Relaxed surfaces of CuSn2Sb3 (Cc)

Miller indices refer to the conventional cell with roughly a = 7.9 Å, b = 13.6 Å, c = 7.8 Å, beta = 110.0°. A slab's termination, or an adsorbate's site, needn't be the most stable one. Unless it was free, the lattice is the bulk crystal's, which may come from another functional.

A (010) slab with Sb8Sn4 beyond the crystal's formula (2 Cu, 14 Sb and 8 Sn atoms), relaxed in r2SCAN+rVV10:
24
Lattice="7.7283 0 0 -2.5989 7.2653 0 0 0 25.8487" pbc="T T F"
Sn -2.385 7.019 6.95
Sb -0.164 2.712 7.061
Sb 2.591 3.509 7.084
Sb 2.439 6.37 7.079
Sn 1.164 7.055 9.512
Sb 3.809 2.682 9.561
Sn -1.161 3.609 9.553
Sb -1.602 6.427 9.69
Cu 7.723 0.011 11.847
Sb 2.728 6.414 11.817
Sn 2.334 3.573 11.866
Sb -0.272 2.506 12.009
Sb -1.571 6.139 13.84
Sb 4.028 2.782 14.031
Cu 6.424 3.644 14.001
Sn 1.035 7.206 13.983
Sb -0.303 2.794 16.159
Sn 2.464 3.423 16.337
Sb 2.51 6.315 16.287
Sn -2.46 7.242 16.296
Sb 3.738 2.738 18.77
Sb -1.463 6.344 18.788
Sb 1.292 7.142 18.765
Sn -1.086 3.387 18.899

A (010) slab with CuSb9 beyond the crystal's formula (4 Cu, 18 Sb and 6 Sn atoms), relaxed in r2SCAN+rVV10:
28
Lattice="7.7283 0 0 -2.5989 7.2653 0 0 0 28.0104" pbc="T T F"
Sb 3.754 2.724 7.156
Sb 1.268 7.078 7.201
Sb -1.185 3.561 7.262
Sb -1.504 6.421 7.483
Cu -0.012 0.041 9.58
Sn 2.422 3.531 9.555
Sb 2.743 6.389 9.576
Sb -0.229 2.544 9.757
Sb -1.517 6.111 11.494
Sb 4.006 2.734 11.786
Cu 6.386 3.617 11.752
Sn 1.095 7.155 11.753
Sb -0.191 2.741 13.817
Sn 5.102 7.15 13.901
Sn 2.537 3.517 14.109
Sb 2.373 6.374 14.193
Sb -1.158 6.367 16.224
Sn 6.259 3.522 16.257
Cu 1.223 7.25 16.258
Sb 3.647 2.479 16.517
Sb 2.336 6.177 18.254
Sb 0.178 2.757 18.435
Cu 2.553 3.673 18.43
Sn 4.987 7.164 18.456
Sb 3.659 2.789 20.527
Sb 1.38 7.194 20.748
Sb 6.431 3.446 20.809
Sb -1.41 6.357 20.855

A (010) slab with Sb6Sn6 beyond the crystal's formula (2 Cu, 12 Sb and 10 Sn atoms), relaxed in r2SCAN+rVV10:
24
Lattice="7.7283 0 0 -2.5989 7.2653 0 0 0 25.8487" pbc="T T F"
Sn 2.635 3.477 6.907
Sb -0.172 2.743 7.103
Sb 2.392 6.373 7.054
Sn -2.544 7.13 7.101
Sb 3.778 2.708 9.499
Sn 1.213 7.103 9.491
Sn -1.2 3.56 9.591
Sb -1.538 6.405 9.724
Sb 2.729 6.378 11.798
Sn 2.403 3.537 11.85
Cu 5.118 7.246 11.855
Sb -0.205 2.486 12.029
Sb -1.504 6.118 13.82
Cu 6.418 3.614 13.994
Sn 1.103 7.17 13.998
Sb 4.029 2.745 14.051
Sb -0.239 2.773 16.125
Sb 2.479 6.341 16.35
Sn -2.499 7.193 16.257
Sn 2.512 3.47 16.358
Sn -1.244 3.498 18.748
Sb -1.471 6.376 18.746
Sb 3.692 2.74 18.794
Sn 1.336 7.11 18.942

A (010) slab with Sb2Sn4 beyond the crystal's formula (4 Cu, 14 Sb and 12 Sn atoms), relaxed in r2SCAN+rVV10:
30
Lattice="7.7283 0 0 -2.5989 7.2653 0 0 0 32.1118" pbc="T T F"
Sn 1.611 7.18 9.03
Sn 7.203 0.648 9.078
Sb 3.681 2.763 9.109
Sn 6.448 3.549 9.204
Sb -0.978 6.294 9.948
Sn 2.418 3.447 11.55
Sb 2.679 6.299 11.617
Sb -0.273 2.538 11.737
Cu 5.041 7.254 11.689
Sb -1.537 6.04 13.581
Sb 3.957 2.639 13.814
Cu 6.319 3.532 13.797
Sn 1.088 7.069 13.833
Sb -0.221 2.646 15.836
Sn 5.065 7.064 15.982
Sn 2.5 3.431 16.13
Sb 2.344 6.279 16.276
Sn 6.252 3.436 18.279
Sb -1.207 6.272 18.298
Cu 1.156 7.165 18.315
Sb 3.627 2.408 18.53
Cu 2.476 3.621 20.423
Sb 2.292 6.171 20.375
Sb 0.114 2.666 20.494
Sn 4.983 7.08 20.562
Sb 4.186 2.661 22.164
Sn 1.285 7.181 22.908
Sn 2.039 4.281 23.033
Sb -1.482 6.395 23.003
Sn -0.954 3.547 23.082

A (010) slab with Sb6Sn8 beyond the crystal's formula (4 Cu, 18 Sb and 16 Sn atoms), relaxed in r2SCAN+rVV10:
38
Lattice="7.7283 0 0 2.5305 14.5306 0 0 0 25.436" pbc="T T F"
Sb 1.027 2.82 7.675
Sn 7.316 0.591 8.846
Sn 4.538 8.006 8.93
Sn 6.754 14.227 8.857
Sn 1.624 7.062 8.961
Sb 3.49 2.558 9.202
Sn 6.409 3.716 9.241
Sb 8.689 9.908 9.178
Sn 3.643 10.739 9.614
Sb 6.677 6.466 9.91
Sb 4.145 13.473 9.964
Sb 7.742 13.499 11.527
Sn 2.246 3.369 11.647
Sb 2.541 6.21 11.589
Cu 4.875 7.192 11.569
Cu 10.104 14.449 11.568
Sb 7.266 2.445 11.69
Sn 7.496 10.651 11.651
Sb 4.828 9.671 12.012
Sb 6.056 6.023 13.505
Cu 6.159 3.503 13.728
Sb 3.402 13.374 13.669
Sn 6.12 14.258 13.746
Sn 8.737 6.999 13.845
Sb 3.812 2.573 13.885
Sb 9.035 9.852 13.906
Cu 3.641 10.863 13.919
Sb 7.974 2.772 15.392
Sb 5.44 9.811 15.479
Sn 4.933 7.074 15.937
Sn 7.731 0.06 16.152
Sb 7.334 13.469 16.205
Sn 5.778 4.246 16.349
Sb 2.214 6.297 16.319
Sn 2.812 3.432 16.526
Sn 8.057 10.616 16.555
Sn 3.416 11.521 16.574
Sb 4.88 13.726 17.749

A (241) slab (10 Cu, 30 Sb and 20 Sn atoms), relaxed in r2SCAN+rVV10 with the first 22 atoms held:
60
Lattice="9.9475 0 0 -0.9788 17.2564 0 0 0 24.9766" pbc="T T F"
Cu 4.711 11.408 10.561
Sb 9.731 1.145 10.934
Cu 0.781 9.418 10.875
Sn 6.693 7.404 11.174
Sb 4.784 16.432 11.286
Sn 2.64 5.581 11.507
Sb 0.631 14.829 11.586
Sb 6.39 12.786 11.828
Sn 8.626 3.608 11.852
Sb 2.705 10.669 11.903
Sn 4.613 1.559 12.347
Sb 8.836 8.807 12.43
Cu -0.261 16.886 12.744
Sb 4.759 6.623 13.118
Cu 5.757 14.897 13.058
Sn 1.722 12.883 13.358
Sb 0.791 4.654 13.469
Sn 7.616 11.06 13.691
Sb 6.585 3.05 13.769
Sb 2.397 1.008 14.012
Sn 3.654 9.086 14.035
Sb 7.681 16.147 14.086
Sb 7.488 2.262 7.324
Sb -0.075 3.847 7.477
Sn 3.916 8.339 7.694
Sb 0.96 16.622 7.664
Sb 8.313 15.328 7.985
Sn 2.964 11.048 8.445
Sb 4.48 13.339 8.609
Cu -0.185 6.135 8.721
Sn 8.815 8.675 8.732
Sn 1.521 1.965 8.934
Cu 5.939 3.423 8.912
Sb 0.128 11.198 8.869
Sn 7.715 0.16 9.276
Sb 6.005 9.476 9.414
Sb 1.832 7.418 9.564
Sn 2.658 15.294 9.647
Sb 7.621 5.157 9.662
Sn 8.634 13.401 10.123
Sb 3.797 3.253 10.176
Sn -0.368 7.052 14.582
Sb 3.91 14.31 14.705
Cu 5.652 5.068 14.94
Cu 1.588 3.004 15.28
Sb -0.269 12.245 15.289
Sn 7.612 1.06 15.576
Sb 5.711 10.317 15.651
Sb 1.944 7.996 16.049
Sn 2.529 16.563 15.964
Cu 0.875 10.214 16.106
Sb 3.889 3.576 16.171
Sn 8.125 14.498 16.334
Sb 7.725 5.855 16.385
Cu 6.561 8.062 16.377
Sb 0.07 1.786 16.935
Sn 4.602 6.367 17.015
Sn 5.318 13.008 16.967
Sb 5.265 1.215 17.284
Sb 0.102 16.421 17.63

A (151) slab (10 Cu, 30 Sb and 20 Sn atoms), relaxed in r2SCAN+rVV10 with the first 24 atoms held:
60
Lattice="12.6267 0 0 3.1752 12.9674 0 0 0 25.6196" pbc="T T F"
Sb 1.433 1.557 10.688
Sn 6.257 6.539 10.846
Cu 12.63 6.69 10.91
Sb 7.88 11.266 11.365
Sb 14.367 11.732 11.398
Sn 3.209 3.583 11.612
Sn 9.523 3.519 11.719
Sb 11.033 8.442 11.749
Sb 4.893 8.69 12.144
Sn 6.249 0.42 12.398
Cu 12.623 0.547 12.502
Sb 1.44 5.564 12.653
Sb 7.754 5.369 12.978
Sn 12.578 10.351 13.136
Cu 6.324 10.502 13.199
Sb 11.025 2.111 13.654
Sb 4.886 2.577 13.687
Sn 9.53 7.395 13.901
Sn 3.217 7.331 14.008
Sb 4.727 12.254 14.038
Sb 11.214 12.502 14.434
Sn 12.57 4.232 14.687
Cu 6.317 4.359 14.791
Sb 7.761 9.376 14.942
Sn 11.791 8.99 7.242
Sb 11.62 0.382 7.504
Sb 5.323 0.345 7.558
Sb 4.229 11.329 7.94
Sn 13.005 2.917 8.333
Sn 9.988 7.137 8.648
Sb 10.338 11.233 8.65
Sb 7.429 8.175 8.859
Cu 5.611 2.399 9.008
Sb 13.822 7.93 8.983
Sb 4.521 4.703 9.407
Sn 6.388 12.678 9.362
Sn 12.657 12.772 9.381
Sb 11.232 4.803 9.86
Cu 2.158 5.735 9.873
Sn 3.138 9.697 10.03
Cu 9.299 9.447 10.197
Sb 7.705 1.874 10.345
Sb 14.17 9.187 15.272
Sn 2.994 1.2 15.478
Cu 9.502 1.32 15.541
Sb 4.933 6.211 15.954
Sb 11.109 6.397 16.016
Sb 8.2 3.361 16.318
Sn 3.313 11.24 16.272
Sn 9.535 11.154 16.323
Cu 12.162 8.58 16.618
Cu 3.219 4.642 16.843
Sb 1.322 3.044 16.87
Sn 5.394 3.118 16.944
Sn 6.829 7.985 17.222
Sb 13.66 12.705 17.301
Sb 7.391 12.627 17.639
Sn 8.945 5.655 17.864
Sb 11.769 10.617 18.016
Sb 5.477 10.496 18.155

A (24-1) slab (10 Cu, 30 Sb and 20 Sn atoms), relaxed in r2SCAN+rVV10 with the first 22 atoms held:
60
Lattice="11.795 0 0 4.2311 12.6622 0 0 0 26.5927" pbc="T T F"
Cu 13.686 6.578 11.202
Sb 7.977 9.908 11.387
Sb 11.936 8.364 11.473
Sn 6.144 5.1 11.592
Sb 4.231 7.19 11.923
Sn 10.322 3.655 12.16
Sb 8.751 6.041 12.262
Sn 2.719 2.25 12.555
Sb 12.949 4.64 12.666
Sn 7.047 0.958 12.941
Cu 15.416 12.293 13.351
Sb 5.278 3.134 13.463
Cu 7.787 10.872 13.711
Sb 9.642 1.54 13.897
Sb 6.037 12.658 13.982
Sn 12.04 9.394 14.102
Sb 10.127 11.484 14.433
Sn 4.423 7.949 14.669
Sb 14.647 10.335 14.772
Sn 8.615 6.544 15.065
Sb 7.05 8.934 15.176
Sn 12.943 5.252 15.451
Sn 11.313 4.916 7.545
Sb 12.47 9.429 7.512
Sb 5.329 8.837 7.934
Sb 10.314 7.566 8.244
Sn 2.739 7.678 8.39
Sn 0.321 0.715 8.69
Sn 7.494 7.058 8.826
Sb 6.377 4.293 8.913
Cu 3.962 3.67 9.022
Sb 1.96 5.143 8.992
Sn 8.584 11.719 9.216
Cu 7.923 2.392 9.411
Sb 10.357 2.907 9.421
Sb 2.917 1.507 9.818
Sn 12.784 10.69 10.069
Sb 6.812 0.285 10.173
Cu 9.453 7.909 10.663
Sn 5.287 9.527 10.664
Sb 15.332 11.757 10.91
Cu 5.344 3.759 15.942
Sb 11.21 7.425 15.97
Cu 9.401 2.536 16.218
Sb 3.826 5.773 16.393
Sn 1.758 1.112 16.608
Sb 7.706 4.443 16.718
Sb 11.715 3.246 16.992
Sn 10.144 12.295 17.19
Sb 4.34 1.962 17.473
Sn 14.275 10.874 17.536
Sb 8.526 0.601 17.604
Sn 6.796 9.681 17.923
Cu 3.63 7.369 18.302
Cu 10.7 8.265 18.268
Sb 5.024 11.83 18.509
Sn 8.638 6.465 18.659
Sb 13.251 8.495 18.727
Sb 9.35 10.258 19.01
Sb 5.968 7.346 19.25

A (11-3) slab (10 Cu, 30 Sb and 20 Sn atoms), relaxed in r2SCAN+rVV10 with the first 24 atoms held:
60
Lattice="7.7135 0 0 2.5992 19.2409 0 0 0 26.9796" pbc="T T F"
Sb 2.999 7.389 11.206
Cu 6.78 0.491 11.318
Sn 4.131 9.971 11.269
Sb 8.164 17.504 11.264
Sn 8.094 7.999 12.077
Sn 5.43 17.677 12.054
Sb 6.511 5.633 12.191
Sb 4.282 15.078 12.263
Sb 7.763 13.086 12.806
Sb 2.981 3.764 12.944
Sn 9.252 15.477 12.947
Cu 4.147 6.018 12.987
Sb 6.841 1.195 13.732
Sn 7.973 3.778 13.795
Sb 4.292 11.311 13.789
Cu 5.508 13.539 13.844
Sn 4.223 1.805 14.603
Sn 1.558 11.484 14.579
Sb 5.239 18.681 14.717
Sb 8.124 8.885 14.788
Sb 3.891 6.892 15.332
Sn 5.38 9.283 15.473
Sb 9.422 16.811 15.47
Cu 2.874 19.066 15.513
Sb 7.141 19.08 7.471
Sb 3.24 16.37 8.056
Sb 5.019 6.517 8.331
Sb 1.424 4.199 8.376
Cu 4.98 18.142 8.368
Sn 7.6 7.757 8.534
Sn 8.105 16.565 8.604
Sb 7.048 13.881 8.816
Cu 2.389 6.447 8.973
Sb 2.838 11.709 9.386
Sn 6.514 4.403 9.506
Sb 5.301 1.694 9.642
Sn 4.291 14.186 9.562
Sb 1.296 0.05 10.335
Sn 2.691 2.559 10.352
Sb 6.931 9.992 10.389
Cu 8.269 12.268 10.44
Sb 8.227 5.239 16.247
Sb 5.424 14.223 16.3
Sn 6.711 16.805 16.339
Cu 1.712 7.526 16.51
Sn 5.562 5.591 17.249
Sn 2.737 14.81 17.247
Sb 4.295 2.941 17.259
Sb 8.954 12.235 17.297
Cu 6.426 12.273 17.532
Sb 7.855 1.373 17.583
Sn 2.491 9.686 18.029
Cu 5.46 0.865 18.086
Sb 5.359 10.045 18.184
Sn 1.681 3.668 18.394
Sn 3.911 18.243 18.465
Sb 7.085 17.922 18.894
Sb 1.262 7.455 19.086
Sn 6.064 7.505 19.537
Sb 9.659 16.432 19.496

A (13-2) slab (8 Cu, 24 Sb and 16 Sn atoms), relaxed in r2SCAN+rVV10 with the first 20 atoms held:
48
Lattice="9.9475 0 0 3.0057 13.0352 0 0 0 24.9816" pbc="T T F"
Sb 0.787 0.201 10.348
Sb 2.873 9.276 10.369
Sb 1.41 4.854 10.482
Sn 6.689 3.626 11.398
Sn 7.639 8.084 11.479
Cu 8.695 12.262 11.526
Sb 6.69 10.735 11.64
Sb 4.755 1.571 11.806
Sb 5.598 6.173 12.06
Sn 9.585 0.614 12.925
Cu 10.724 4.977 12.921
Sn 11.6 9.451 12.944
Sb 9.751 7.3 13.239
Sb 8.832 3.341 13.259
Sb 10.374 11.954 13.372
Sn 5.706 10.726 14.289
Sn 3.65 2.148 14.37
Cu 4.706 6.327 14.417
Sb 2.701 4.799 14.53
Sb 3.772 8.671 14.697
Sb 4.533 6.679 7.348
Sb 5.492 11.406 7.342
Sb 4.252 2.469 7.586
Cu 5.706 4.542 7.979
Sn 8.947 0.785 8.094
Sn 10.993 9.568 8.119
Sn 7.804 12.794 8.104
Sn 6.192 8.839 8.153
Sb 7.765 3.361 8.822
Sb 8.763 7.831 8.896
Cu 9.267 5.366 9.087
Sb 10.123 11.994 9.428
Cu 4.87 10.856 9.845
Sn 2.694 2.357 10.003
Sn 3.635 6.569 10.002
Sb 1.572 0.23 14.945
Cu 8.97 12.332 15.572
Sn 8.46 7.816 15.725
Sn 7.431 3.496 15.774
Sb 6.334 6.053 16.336
Sb 7.542 10.413 16.414
Sb 11.293 11.735 16.364
Sb 5.42 1.606 16.46
Cu 9.714 0.739 16.595
Sn 10.987 4.886 16.737
Sn 2.632 9.344 17.255
Sb 9.362 2.893 17.796
Sb 10.422 7.426 17.769

A (041) slab (8 Cu, 24 Sb and 16 Sn atoms), relaxed in r2SCAN+rVV10 with the first 17 atoms held:
48
Lattice="7.7283 0 0 -1.3336 15.9908 0 0 0 26.3089" pbc="T T F"
Sn 6.42 4.579 11.369
Sb 4.011 15.638 11.494
Cu -0.007 0.446 11.893
Sb 5.31 11.416 11.982
Cu -0.042 12.239 12.328
Sb 6.258 7.111 12.672
Sn 1.256 7.932 12.773
Sb -0.201 2.642 13.103
Sb -0.235 14.587 13.206
Sn 2.415 3.667 13.347
Sb 1.095 10.57 13.845
Sn 2.381 15.44 13.825
Sn 3.821 11.181 14.402
Sb 2.745 6.249 14.527
Cu 5.122 7.048 14.926
Sb 4.045 2.027 15.015
Cu 6.421 2.85 15.362
Sb 5.354 0.679 7.302
Sn 0.165 2.21 7.375
Sb 4.822 13.911 7.724
Sn 5.192 6.177 8.229
Sb 6.188 8.871 8.268
Sb 0.013 4.788 8.831
Sn -0.33 14.156 8.835
Cu 0.641 9.648 9.219
Cu 2.462 5.628 9.412
Sb 1.174 0.807 9.678
Sn 3.959 1.272 9.699
Sb 1.022 12.006 10.016
Sb 2.296 8.025 10.145
Sn 3.684 13.098 10.267
Sb 3.719 3.918 10.76
Sn 4.958 8.852 10.759
Sb 3.74 13.737 15.677
Sn 6.49 14.58 15.842
Sb 5.244 9.361 16.019
Sb 6.24 5.161 16.218
Sn 0.122 10.453 16.547
Sn 1.056 6.16 16.849
Sb 7.352 1.142 16.997
Sn 2.661 1.77 17.518
Cu 2.267 14.497 17.563
Cu 3.55 8.669 17.688
Sb 0.171 13.076 17.754
Sn 4.6 6.315 18.189
Sb 1.165 8.535 18.374
Sb 2.444 4.445 18.633
Sb 4.904 0.356 18.683

A (011) slab (8 Cu, 24 Sb and 16 Sn atoms), relaxed in r2SCAN+rVV10 with the first 17 atoms held:
48
Lattice="7.7283 0 0 -2.5989 15.2003 0 0 0 26.3441" pbc="T T F"
Sn -0.15 4.851 11.38
Cu -1.307 12.519 11.456
Sb -0.171 10.275 11.672
Sb 1.129 2.342 11.853
Sn 3.855 2.94 12.424
Sn 2.555 10.43 12.484
Sb 3.663 7.841 12.712
Sb 5.344 0.541 12.822
Sn -1.449 8.516 13.522
Cu -0.007 0.942 13.619
Sb -1.5 13.875 13.565
Sb 0.181 6.203 13.877
Cu 2.557 6.655 14.646
Sn 1.115 14.187 14.571
Sb 3.693 4.411 14.862
Sb 2.394 11.679 15.044
Sn 5.12 12.276 15.615
Sb 1.205 9.914 7.117
Sb 2.861 3.005 7.775
Sn 0.278 4.296 7.809
Cu 0.487 12.092 7.972
Sb 6.459 0.768 8.152
Sb 5.109 7.895 8.191
Cu 5.395 3.003 8.636
Sn 3.507 10.047 8.682
Sn 1.336 1.153 9.262
Sn -0.15 8.699 9.295
Sb 1.434 6.342 9.566
Sb -0.112 13.789 9.626
Sn 2.549 14.491 10.232
Cu 3.821 7.068 10.271
Sb 4.874 4.716 10.398
Sb 4.071 12.033 10.647
Sn 6.412 4.584 15.744
Sb -0.081 1.989 15.954
Sb -1.17 9.853 16.095
Sb 2.507 8.401 16.577
Sn 2.602 2.629 16.824
Cu 1.158 10.577 16.965
Sb 3.969 0.056 17.174
Cu 6.465 0.262 17.324
Sn 1.356 6.022 17.482
Sn 4.887 8.582 18.128
Sb 4.77 13.274 18.235
Sb 5.85 5.768 18.265
Sn 0.207 12.733 18.324
Sb 3.286 4.482 18.933
Sb 2.623 11.383 19.041
